Relaxed structures from a DFT study of an In dangling bond (backed by two As and one O) near the interface of HfO2 on In-terminated InAs(001)

They can include metastable forms and reference structures, such as a clean host or a free molecule. Learned potentials proposed many of the starting structures, and made any amorphous part.

A reaction's end (As40H3Hf42In48O95, net moment 1 μB), relaxed in HSE06:
228
Lattice="12.2171 0 0 0 12.2171 0 -0.5656 0.4822 28.2393" pbc="T T T"
O 0.903 0.748 0.045
In 5.907 3.287 0.229
In 12.051 2.767 0.253
In 8.616 6.891 0.42
In 9.303 11.893 0.459
In 2.867 0.113 0.754
In 2.737 6.545 0.781
As 10.657 7.971 1.63
As 1.208 4.637 1.737
As 7.38 4.906 1.73
As 7.36 10.792 1.796
As 10.38 1.617 1.85
As 4.564 1.693 1.935
As 4.522 8.04 1.873
As 1.306 10.702 2.048
In 11.895 6.232 3.219
In 2.893 3.245 3.27
In 8.862 3.288 3.275
In 9.016 9.287 3.264
In 5.97 0.118 3.436
In 11.995 0.139 3.38
In 5.889 6.343 3.368
In 2.893 9.28 3.52
As 1.349 1.712 4.816
As 10.439 4.73 4.83
As 1.266 7.683 4.843
As 7.453 1.723 4.894
As 4.343 4.793 4.85
As 7.478 7.822 4.858
As 10.438 10.844 4.875
As 4.422 10.854 4.973
In 12.025 3.216 6.337
In 12 9.287 6.34
In 2.833 0.187 6.384
In 8.958 0.164 6.415
In 5.874 3.251 6.361
In 2.801 6.249 6.419
In 8.939 6.259 6.378
In 5.96 9.311 6.436
As 4.333 1.74 7.896
As 10.525 1.683 7.89
As 1.262 4.752 7.947
As 7.391 4.77 7.909
As 4.372 7.783 7.903
As 10.47 7.781 7.894
As 1.335 10.806 7.865
As 7.473 10.832 7.973
In 8.991 3.251 9.35
In 5.857 0.172 9.361
In 2.809 3.239 9.448
In 2.863 9.309 9.434
In 12.012 12.302 9.386
In 5.87 6.288 9.463
In 11.972 6.312 9.476
In 8.983 9.251 9.499
As 7.449 1.699 10.786
As 1.259 1.667 10.9
As 4.393 10.85 10.927
As 4.298 4.806 10.99
As 10.408 4.797 10.972
As 1.3 7.842 11.01
As 7.394 7.766 11.047
As 10.632 10.696 10.977
In 8.933 12.256 12.179
In 5.965 3.254 12.291
In 11.923 3.189 12.39
In 2.802 12.36 12.376
In 5.914 9.38 12.549
In 8.895 6.248 12.623
In 2.721 6.276 12.574
In -0.035 9.342 12.76
As 4.468 1.673 13.68
As 10.23 1.665 13.723
As 7.681 10.803 13.918
As 1.238 4.588 14.033
As 4.088 8.084 14.009
As 7.328 4.612 14.091
As 10.551 7.659 14.166
As 1.495 11.051 14.227
In 5.981 12.364 15.126
In 3.165 3.256 15.25
In 11.821 0.423 15.306
H 6.198 7.799 15.287
In 8.55 2.715 15.479
In 11.515 5.56 15.513
In 5.846 6.105 15.641
In 9.382 9.468 15.676
O 4.03 5.011 16.043
In 3.226 9.753 15.965
O 11.058 10.798 16.033
O 10.09 4.138 16.111
O 5.127 10.834 16.233
O 6.677 1.689 16.44
O 2.713 1.795 16.587
O -0.16 1.976 16.79
H 8.232 9.339 16.946
O 9.406 1.727 17.189
O 1.579 9.282 17.311
O 10.919 8.357 17.588
O 11.784 5.383 17.684
O 8.44 6.544 17.69
Hf -0.273 10.12 17.73
Hf 10.708 3.236 17.823
O 5.657 6.293 17.772
O 4.136 9.054 17.805
Hf 1.457 1.718 18.012
Hf 3.883 5.304 18.082
Hf 5.686 10.366 18.186
Hf 5.844 1.826 18.274
O 4.693 3.369 18.297
O 0.798 11.957 18.288
Hf 10.251 6.732 18.506
O 7.54 11.401 18.523
O 4.923 12.295 18.499
O 2.284 3.938 18.551
O 10.126 10.908 18.61
O 2.303 6.553 18.693
Hf 9.081 0.505 18.796
O 6.922 8.9 19.015
O 9.748 4.587 19.15
Hf 7.113 6.824 19.069
Hf 2.585 8.689 19.086
O 0.113 3.102 19.192
O 7.557 2.031 19.269
Hf 0.776 5.177 19.437
O 10.038 2.123 19.643
O 2.603 1.304 19.663
O 0.47 9.629 19.671
Hf 8.648 9.977 19.73
O 2.909 10.603 19.755
O 9.042 7.797 19.879
O 11.765 6.867 19.979
O 4.351 5.119 20.063
O 7.254 5.073 20.123
Hf 3.47 3.23 20.235
O 4.337 7.934 20.197
O 5.343 10.47 20.244
Hf 8.474 3.497 20.327
O 5.047 1.908 20.423
Hf 1.226 11.516 20.383
Hf 4.241 12.141 20.459
O 11.74 12.538 20.588
O 9.011 11.858 20.732
O 2.133 4.926 20.988
Hf 11.541 2.389 21.103
O 1.841 7.874 21.104
O 10.226 9.553 21.245
Hf -0.054 8.437 21.267
O -0.291 4.542 21.397
Hf 3.465 6.524 21.419
O 6.888 7.32 21.46
Hf 5.618 8.923 21.505
O 7.676 9.78 21.707
O 1.232 2.537 21.826
O 2.644 12.191 21.814
O 5.804 12.362 21.909
O 6.973 3.293 22.046
O 9.725 3.253 21.987
Hf 8.882 7.979 22.027
O 8.881 5.883 22.071
Hf 10.576 11.526 22.087
O 0.399 10.459 22.168
O 3.728 2.923 22.275
Hf 6.912 5.311 22.341
O 5.012 5.641 22.518
Hf 5.506 1.972 22.602
O 11.176 1.188 22.707
O 10.864 7.471 22.659
Hf 10.564 5.11 22.814
O 4.229 8.074 22.785
Hf 1.418 4.478 22.879
Hf 2.321 1.466 23.221
O 5.585 10.119 23.238
Hf 7.148 11.424 23.177
O 2.735 5.895 23.306
O 9.031 12.269 23.408
O 0.086 5.642 23.83
Hf 9.835 1.956 23.988
O 8.609 8.078 23.986
O 4.083 1.067 24.091
O 6.698 1.075 24.094
O 11.082 3.53 24.133
O 10.843 10.642 24.053
O 1.879 3.173 24.317
O 1.019 0.434 24.352
O 6.87 5.355 24.356
Hf 4.526 6.166 24.428
Hf 0.722 10.607 24.379
Hf 4.265 9.268 24.564
O 9.836 5.755 24.688
O 0.384 8.603 24.713
O 2.744 10.593 24.716
Hf 10.596 7.842 24.811
O 8.388 3.032 24.903
O 7.759 10.549 24.974
O 5.763 7.834 25.068
O 3.193 7.663 25.268
O 4.134 4.556 25.407
O 10.639 0.957 25.528
Hf 11.587 4.824 25.718
Hf 7.483 8.592 25.733
Hf 9.615 11.215 25.668
Hf 8.26 4.884 25.891
Hf 7.008 1.832 25.961
O 9.703 9.145 26.047
Hf 3.907 12.263 26.002
Hf 1.351 7.386 26.114
O 5.034 10.443 26.069
O 1.377 5.354 26.181
Hf 0.35 1.02 26.297
Hf 2.547 3.686 26.285
O 11.539 6.832 26.251
O 0.225 11.127 26.329
O 2.429 1.461 26.48
O 0.267 3.139 26.58
O 8.096 6.766 26.63
O 8.227 0.502 26.662
O 5.286 1.257 26.684
O 6.909 3.647 26.98
O 10.039 4.355 26.97
H 2.88 6.724 27.433
O 6.921 8.906 27.671
O 10.091 11.182 27.682
O 1 8.461 27.76
O 3.504 11.512 27.866
O 3.401 4.069 27.975
In -0.392 10.04 28.189
In 5.178 10.12 28.222

A reaction's end (As40HHf42In48O95, net moment 1 μB), relaxed in HSE06:
226
Lattice="12.2171 0 0 0 12.2171 0 -0.5656 0.4822 28.2393" pbc="T T T"
O 0.913 0.745 0.044
In 5.904 3.291 0.233
In 12.062 2.762 0.26
In 8.611 6.886 0.414
In 9.299 11.894 0.46
In 2.862 0.1 0.773
In 2.741 6.544 0.78
As 10.654 7.96 1.628
As 1.215 4.634 1.736
As 7.382 4.902 1.734
As 7.361 10.788 1.8
As 10.385 1.613 1.852
As 4.564 1.689 1.935
As 4.526 8.035 1.879
As 1.299 10.69 2.058
In 11.899 6.224 3.221
In 2.894 3.238 3.275
In 8.867 3.284 3.282
In 9.018 9.278 3.267
In 5.97 0.116 3.441
In 11.996 0.135 3.392
In 5.894 6.337 3.379
In 2.897 9.274 3.529
As 1.357 1.703 4.826
As 10.448 4.723 4.837
As 1.272 7.671 4.846
As 7.457 1.716 4.898
As 4.349 4.78 4.856
As 7.487 7.814 4.869
As 10.442 10.831 4.881
As 4.425 10.85 4.981
In 12.031 3.208 6.349
In 12.009 9.275 6.347
In 2.838 0.179 6.404
In 8.962 0.154 6.418
In 5.876 3.235 6.375
In 2.809 6.237 6.425
In 8.951 6.25 6.393
In 5.968 9.308 6.444
As 4.347 1.72 7.923
As 10.531 1.666 7.894
As 7.396 4.755 7.914
As 4.386 7.769 7.903
As 10.49 7.767 7.909
As 1.341 10.79 7.878
As 1.275 4.74 7.957
As 7.48 10.829 7.985
In 8.985 3.221 9.354
In 2.876 9.288 9.44
In 12.011 12.284 9.397
In 5.87 12.371 9.404
In 2.823 3.232 9.467
In 5.881 6.276 9.471
In 11.997 6.301 9.499
In 8.998 9.247 9.502
As 7.46 1.685 10.832
As 1.27 1.644 10.901
As 4.305 4.814 11.005
As 10.407 4.777 10.956
As 1.336 7.823 11.034
As 7.413 7.76 11.047
As 10.632 10.686 11.001
As 4.421 10.792 10.954
In 8.921 12.209 12.239
In 5.99 3.289 12.309
In 11.921 3.175 12.369
In 2.827 12.329 12.359
In 2.784 6.319 12.631
In 8.935 6.26 12.611
In 5.948 9.334 12.604
In -0.024 9.32 12.766
As 4.478 1.67 13.65
As 10.226 1.669 13.728
As 1.244 4.571 13.996
As 7.678 10.762 14.015
As 7.335 4.678 14.121
As 10.582 7.629 14.175
As 4.283 7.936 14.17
As 1.514 11.041 14.216
In 5.965 12.37 15.114
In 3.086 3.164 15.216
In 11.846 0.434 15.294
In 8.539 2.731 15.481
In 11.54 5.531 15.488
In 5.584 6.079 15.475
In 9.442 9.393 15.858
In 3.225 9.714 15.935
O 11.139 10.819 16.046
O 10.102 4.134 16.105
O 3.918 4.894 16.062
O 5.11 10.835 16.222
O 6.67 1.697 16.432
O 2.713 1.734 16.604
O -0.147 1.98 16.796
O 9.407 1.735 17.182
O 1.571 9.265 17.315
O 5.628 6.33 17.628
O 8.447 6.563 17.634
O 10.843 8.403 17.573
O 11.791 5.395 17.677
Hf -0.24 10.159 17.743
Hf 10.714 3.237 17.813
O 4.125 9.059 17.807
Hf 1.461 1.713 18.03
Hf 3.876 5.296 18.067
Hf 5.668 10.376 18.162
Hf 5.845 1.824 18.267
O 4.702 3.37 18.318
O 0.804 11.953 18.311
Hf 10.243 6.729 18.498
O 7.535 11.417 18.494
O 4.913 12.3 18.501
O 2.284 3.928 18.552
O 10.106 10.906 18.591
O 2.305 6.549 18.692
Hf 9.072 0.517 18.785
O 6.981 8.916 18.845
Hf 7.09 6.832 18.967
O 9.748 4.608 19.13
Hf 2.582 8.689 19.086
O 0.11 3.108 19.196
O 7.556 2.046 19.259
Hf 0.775 5.176 19.432
O 10.032 2.139 19.634
O 2.608 1.309 19.68
O 0.475 9.632 19.681
Hf 8.636 9.987 19.719
O 2.912 10.6 19.771
O 9.014 7.79 19.859
O 4.356 5.134 20.046
O 11.757 6.881 19.96
O 7.247 5.105 20.065
Hf 3.485 3.232 20.229
O 4.341 7.935 20.195
O 5.364 10.45 20.23
Hf 8.467 3.524 20.307
O 5.054 1.899 20.428
Hf 1.231 11.514 20.415
Hf 4.251 12.13 20.461
O 11.74 12.537 20.586
O 9.008 11.864 20.718
O 2.138 4.915 20.983
Hf 11.531 2.394 21.1
O 1.832 7.867 21.099
O 10.216 9.55 21.229
Hf -0.062 8.435 21.265
O -0.294 4.553 21.388
Hf 3.454 6.522 21.41
O 6.87 7.336 21.455
Hf 5.597 8.922 21.528
O 7.663 9.783 21.691
O 1.214 2.533 21.841
O 2.653 12.188 21.826
O 5.8 12.353 21.91
O 6.962 3.312 22.013
O 9.717 3.264 21.972
O 8.87 5.88 22.044
Hf 8.868 7.978 22.007
Hf 10.564 11.527 22.08
O 0.392 10.459 22.17
O 3.729 2.921 22.27
Hf 6.897 5.327 22.318
O 4.995 5.645 22.509
Hf 5.507 1.974 22.592
O 10.852 7.468 22.645
O 11.155 1.187 22.698
Hf 10.551 5.111 22.805
O 4.205 8.078 22.789
Hf 1.407 4.478 22.875
Hf 2.322 1.47 23.228
Hf 7.141 11.424 23.183
O 2.723 5.897 23.299
O 5.575 10.118 23.251
O 9.022 12.264 23.401
O 0.073 5.641 23.825
Hf 9.827 1.953 23.989
O 8.598 8.082 23.969
O 10.833 10.64 24.048
O 4.086 1.07 24.091
O 6.698 1.079 24.087
O 11.072 3.528 24.124
O 1.008 0.435 24.345
O 1.877 3.18 24.315
O 6.862 5.36 24.33
Hf 4.513 6.168 24.421
Hf 0.71 10.607 24.384
Hf 4.25 9.267 24.576
O 9.823 5.757 24.674
O 0.375 8.601 24.707
O 2.733 10.596 24.725
Hf 10.584 7.842 24.799
O 8.376 3.032 24.891
O 7.75 10.551 24.978
O 5.752 7.832 25.064
O 3.18 7.661 25.271
O 4.124 4.561 25.403
O 10.633 0.955 25.524
Hf 11.572 4.822 25.713
Hf 7.474 8.589 25.728
Hf 9.61 11.212 25.67
Hf 8.249 4.884 25.879
Hf 7.001 1.832 25.958
O 9.692 9.14 26.04
Hf 3.9 12.263 26.006
Hf 1.336 7.383 26.114
O 5.025 10.439 26.076
O 1.362 5.352 26.183
O 11.523 6.831 26.242
Hf 0.348 1.019 26.296
Hf 2.539 3.69 26.284
O 0.212 11.126 26.328
O 2.423 1.465 26.462
O 0.252 3.136 26.577
O 8.084 6.764 26.62
O 8.226 0.506 26.661
O 5.285 1.249 26.684
O 6.897 3.649 26.969
O 10.02 4.357 26.955
H 2.873 6.725 27.428
O 6.916 8.902 27.666
O 10.083 11.177 27.682
O 0.991 8.459 27.759
O 3.495 11.513 27.868
O 3.4 4.07 27.971
In -0.402 10.034 28.196
In 5.177 10.12 28.227
